Relaxed structures from a DFT study of a 5-layer stack of WSe2 in AbA BcB AbA BcB AbA stacking; sites lettered from the bottom, anions in capitals

They can include metastable forms, forms that only their symmetry keeps from distorting, and reference structures, such as a clean host or a free molecule. Many lattices were held, and may come from another functional.

A free-standing sheet (10 Se and 5 W atoms), relaxed in r2SCAN+rVV10:
15
Lattice="2.8606 -1.6516 0 2.8606 1.6516 0 0 0 44" pbc="T T F"
Se 0 0 7.118
W 1.907 0 8.785
Se 0 0 10.453
Se 1.907 0 13.728
W 3.814 0 15.396
Se 1.907 0 17.063
Se 0 0 20.332
W 1.907 0 22
Se 0 0 23.668
Se 1.907 0 26.937
W 3.814 0 28.604
Se 1.907 0 30.272
Se 0 0 33.547
W 1.907 0 35.215
Se 0 0 36.882

A free-standing sheet (10 Se and 5 W atoms), relaxed in rev-vdW-DF2:
15
Lattice="2.857 -1.6495 0 2.857 1.6495 0 0 0 44" pbc="T T F"
Se 0 0 7.192
W 1.905 0 8.878
Se 0 0 10.566
Se 1.905 0 13.751
W 3.809 0 15.438
Se 1.905 0 17.126
Se 0 0 20.312
W 1.905 0 22
Se 0 0 23.688
Se 1.905 0 26.874
W 3.809 0 28.562
Se 1.905 0 30.249
Se 0 0 33.434
W 1.905 0 35.122
Se 0 0 36.808

A free-standing sheet (10 Se and 5 W atoms), relaxed in optB86b-vdW:
15
Lattice="2.855 -1.6483 0 2.855 1.6483 0 0 0 44" pbc="T T F"
Se 0 0 7.164
W 1.903 0 8.85
Se 0 0 10.54
Se 1.903 0 13.737
W 3.807 0 15.425
Se 1.903 0 17.113
Se 0 0 20.311
W 1.903 0 22
Se 0 0 23.689
Se 1.903 0 26.887
W 3.807 0 28.575
Se 1.903 0 30.263
Se 0 0 33.46
W 1.903 0 35.15
Se 0 0 36.836

A free-standing sheet (10 Se and 5 W atoms), relaxed in LDA:
15
Lattice="2.8167 -1.6262 0 2.8167 1.6262 0 0 0 44" pbc="T T F"
Se 0 0 7.473
W 1.878 0 9.143
Se 0 0 10.817
Se 1.878 0 13.895
W 3.756 0 15.567
Se 1.878 0 17.239
Se 0 0 20.327
W 1.878 0 22
Se 0 0 23.673
Se 1.878 0 26.761
W 3.756 0 28.433
Se 1.878 0 30.105
Se 0 0 33.183
W 1.878 0 34.857
Se 0 0 36.527
